Relaxed structures from a DFT study of these cases:
- the sublimation Y2(C5H4Me)4(OiPr)2(s) → Y2(C5H4Me)4(OiPr)2(g); molecular crystal, 2 formula units per primitive cell
- the sublimation 1/2 Y2(C5H4Me)4(OiPr)2(s) → YC15H21O(g); molecular crystal, 2 formula units per primitive cell
- solid Y2(C5H4Me)4(OiPr)2; molecular crystal, 2 formula units per primitive cell
- gaseous Y2(C5H4Me)4(OiPr)2; 2 formula units per primitive cell
- gaseous YC15H21O, the monomer of Y2(C5H4Me)4(OiPr)2; 2 formula units per primitive cell

They can include metastable forms, forms that only their symmetry keeps from distorting, and reference structures, such as a clean host or a free molecule. Many lattices were held, and may come from another functional.

The crystal (YC15H21O), relaxed in rev-vdW-DF2 with the lattice free:
{"group": "P2_1/c", "cell": {"a": 9.764, "b": 12.164, "c": 14.385, "beta": 123.96}, "sites": [["C", "4e", 0.0347, 0.6084, 0.7745], ["C", "4e", 0.1034, 0.668, 0.7245], ["C", "4e", 0.115, 0.0355, 0.7846], ["C", "4e", 0.13, 0.6358, 0.8907], ["C", "4e", 0.1802, 0.0593, 0.1514], ["C", "4e", 0.1909, 0.1067, 0.5526], ["C", "4e", 0.1912, 0.1491, 0.2183], ["C", "4e", 0.2398, 0.7304, 0.809], ["C", "4e", 0.2555, 0.7107, 0.9118], ["C", "4e", 0.3113, 0.241, 0.0023], ["C", "4e", 0.3419, 0.0308, 0.1825], ["C", "4e", 0.3444, 0.1485, 0.5607], ["C", "4e", 0.3606, 0.1781, 0.2901], ["C", "4e", 0.3849, 0.5547, 0.6275], ["C", "4e", 0.4533, 0.1054, 0.2685], ["H", "4e", 0.0579, 0.6665, 0.636], ["H", "4e", 0.0667, 0.0182, 0.0874], ["H", "4e", 0.0876, 0.1895, 0.2136], ["H", "4e", 0.088, 0.0975, 0.4638], ["H", "4e", 0.102, 0.5366, 0.2337], ["H", "4e", 0.1094, 0.6045, 0.9528], ["H", "4e", 0.1394, 0.0044, 0.8644], ["H", "4e", 0.1538, 0.166, 0.5924], ["H", "4e", 0.2135, 0.0266, 0.5945], ["H", "4e", 0.2162, 0.2498, 0.4121], ["H", "4e", 0.2266, 0.0803, 0.8041], ["H", "4e", 0.2662, 0.1819, 0.0374], ["H", "4e", 0.2965, 0.6236, 0.5948], ["H", "4e", 0.3179, 0.7159, 0.2967], ["H", "4e", 0.3483, 0.7457, 0.9929], ["H", "4e", 0.3831, 0.5198, 0.5558], ["H", "4e", 0.4103, 0.2433, 0.3523], ["H", "4e", 0.4128, 0.6059, 0.1893], ["H", "4e", 0.4239, 0.2071, 0.0131], ["H", "4e", 0.4428, 0.1606, 0.6512], ["H", "4e", 0.4905, 0.0885, 0.8139], ["O", "4e", 0.4028, 0.0691, 0.5161], ["Y", "4e", 0.3319, 0.5192, 0.8601]]}

A free molecule (30 C, 42 H, 2 O and 2 Y atoms), relaxed in rev-vdW-DF2:
76
pbc="F F F"
H -0.005 1.941 -3.105
H -1.624 2.416 -3.685
H -0.993 3.088 -2.156
H -3.541 0.535 -1.039
H -3.096 2.264 -0.966
H -3.708 1.563 -2.489
H 0.005 -1.941 3.105
H 1.624 -2.416 3.685
H 0.993 -3.088 2.156
H 3.541 -0.535 1.039
H 3.096 -2.264 0.966
H 3.708 -1.563 2.489
H 3.317 -4.275 -2.795
H 1.69 -4.706 -2.236
H 2.88 -4.036 -1.094
H -3.71 -3.196 -3.179
H -2.299 -2.367 -3.86
H -3.476 -1.468 -2.868
H -3.317 4.275 2.795
H -1.69 4.706 2.236
H -2.88 4.036 1.094
H 3.71 3.196 3.179
H 2.299 2.367 3.86
H 3.476 1.468 2.868
H -1.704 0.152 -2.704
H 1.704 -0.152 2.704
H 0.323 -0.228 -4.143
H 2.132 0.78 -2.393
H -1.479 -2.762 1.556
H 0.024 -4.5 0.134
H -0.323 0.228 4.143
H -2.132 -0.78 2.393
H -0.024 4.5 -0.134
H 1.479 2.762 -1.556
H 0.449 -2.913 -4.002
H 3.374 -1.292 -1.21
H -3.151 -1.515 -0.147
H -0.747 -4.332 -2.445
H -0.449 2.913 4.002
H -3.374 1.292 1.21
H 0.747 4.332 2.445
H 3.151 1.515 0.147
O -0.86 0.66 -0.883
O 0.86 -0.66 0.883
C -1.028 2.185 -2.787
C -3.087 1.363 -1.601
C 1.028 -2.185 2.787
C 3.087 -1.363 1.601
C 2.496 -3.965 -2.125
C -2.947 -2.428 -2.969
C -2.496 3.965 2.125
C 2.947 2.428 2.969
C -1.658 1.028 -2.018
C 1.658 -1.028 2.018
C 0.974 -0.801 -3.483
C 1.928 -0.272 -2.576
C -1.534 -2.923 0.484
C -0.738 -3.83 -0.264
C -0.974 0.801 3.483
C -1.928 0.272 2.576
C 0.738 3.83 0.264
C 1.534 2.923 -0.484
C 1.04 -2.217 -3.409
C 2.575 -1.364 -1.944
C -2.409 -2.266 -0.415
C -1.142 -3.74 -1.622
C -1.04 2.217 3.409
C -2.575 1.364 1.944
C 1.142 3.74 1.622
C 2.409 2.266 0.415
C 2.03 -2.576 -2.453
C -2.172 -2.767 -1.728
C -2.03 2.576 2.453
C 2.172 2.767 1.728
Y 0.053 -1.419 -1.055
Y -0.053 1.419 1.055

A free molecule (15 C, 21 H, 1 O and 1 Y atoms), relaxed in rev-vdW-DF2:
38
pbc="F F F"
H 3.284 -1.998 1.097
H 3.701 -3.297 -0.057
H 2.031 -3.154 0.565
H 1.749 -1.754 -2.938
H 1.109 -3 -1.83
H 2.762 -3.156 -2.491
H -2.698 -0.868 -3.198
H -2.537 -1.505 -1.553
H -1.164 -1.601 -2.686
H -2.619 2.359 3.559
H -3.066 1.96 1.89
H -1.952 3.309 2.219
H 3.456 -1.108 -1.234
H -1.662 3.284 -0.201
H 0.45 3.099 -1.879
H 2.172 0.464 2.703
H 0.487 -1.631 2.563
H -3.081 0.991 -0.403
H 0.337 0.689 -3.094
H 0.688 2.733 2.62
H -2.038 -0.659 2.395
O 1.586 -0.714 -0.494
C 2.917 -2.583 0.24
C 2.013 -2.439 -2.118
C -1.999 -0.967 -2.35
C -2.232 2.291 2.528
C 2.542 -1.656 -0.917
C -1.418 2.432 -0.833
C -0.306 2.332 -1.711
C 1.088 0.519 2.623
C 0.203 -0.58 2.553
C -2.159 1.226 -0.934
C -0.378 1.075 -2.37
C 0.308 1.712 2.552
C -1.123 -0.067 2.433
C -1.518 0.38 -1.89
C -1.064 1.354 2.465
Y 0.131 0.532 0.177

A free molecule (15 C, 21 H, 1 O and 1 Y atoms), relaxed in rev-vdW-DF2:
38
pbc="F F F"
H 2.852 -1.463 -0.939
H 3.494 -2.606 0.275
H 3.168 -0.907 0.729
H 0.244 -2.77 2.251
H 1.624 -1.704 2.635
H 1.91 -3.413 2.193
H -0.725 -2.419 -3.772
H -0.756 -2.812 -2.039
H 0.634 -1.947 -2.728
H 1.915 0.777 2.569
H 2.017 2.501 2.991
H 2.428 1.967 1.35
H 1.055 -2.979 -0.105
H -3.635 1.292 -1.499
H -1.539 2.605 -2.581
H -3.023 1.549 1.955
H -2.268 3.418 0.16
H -3.069 -1.356 -1.55
H 0.314 0.764 -3.294
H -0.781 0.553 3.108
H 0.428 3.587 0.222
O 0.525 -1.027 0.264
C 2.811 -1.755 0.122
C 1.285 -2.529 1.987
C -0.461 -2.043 -2.769
C 1.738 1.795 2.191
C 1.379 -2.115 0.518
C -2.72 0.84 -1.878
C -1.621 1.528 -2.444
C -1.999 1.84 1.723
C -1.605 2.833 0.793
C -2.415 -0.553 -1.895
C -0.642 0.558 -2.81
C -0.819 1.324 2.339
C -0.185 2.904 0.81
C -1.138 -0.735 -2.491
C 0.306 1.984 1.785
Y -0.726 0.515 -0.174

A free molecule (15 C, 21 H, 1 O and 1 Y atoms), relaxed in rev-vdW-DF2:
38
pbc="F F F"
H -2.927 1.449 -0.897
H -2.693 2.839 -1.995
H -1.901 2.821 -0.392
H 0.942 1.986 -2.747
H 0.4 3.149 -1.505
H -0.353 3.157 -3.127
H -2.009 -3.097 -2.667
H -0.907 -1.734 -2.958
H -2.376 -1.495 -1.987
H 0.454 3.134 0.996
H 0.796 3.368 2.725
H -0.676 2.515 2.221
H -1.307 0.896 -2.713
H 1.85 -3.598 0.833
H -0.388 -3.248 2.303
H 3.621 -0.774 1.23
H 1.976 -1.689 3.166
H 1.255 -2.991 -1.738
H -2.355 -2.421 0.635
H 2.737 1.677 0.481
H 0.098 0.2 3.621
O -0.397 0.645 -0.887
C -2.199 2.196 -1.249
C 0.064 2.511 -2.338
C -1.56 -2.201 -2.206
C 0.39 2.657 1.985
C -0.973 1.503 -1.843
C 0.883 -3.262 0.462
C -0.289 -3.075 1.233
C 2.748 -0.258 1.628
C 1.895 -0.732 2.655
C 0.572 -2.929 -0.889
C -1.322 -2.633 0.354
C 2.287 1.036 1.24
C 0.894 0.252 2.876
C -0.8 -2.561 -0.965
C 1.147 1.363 2.016
Y 0.424 -0.657 0.44
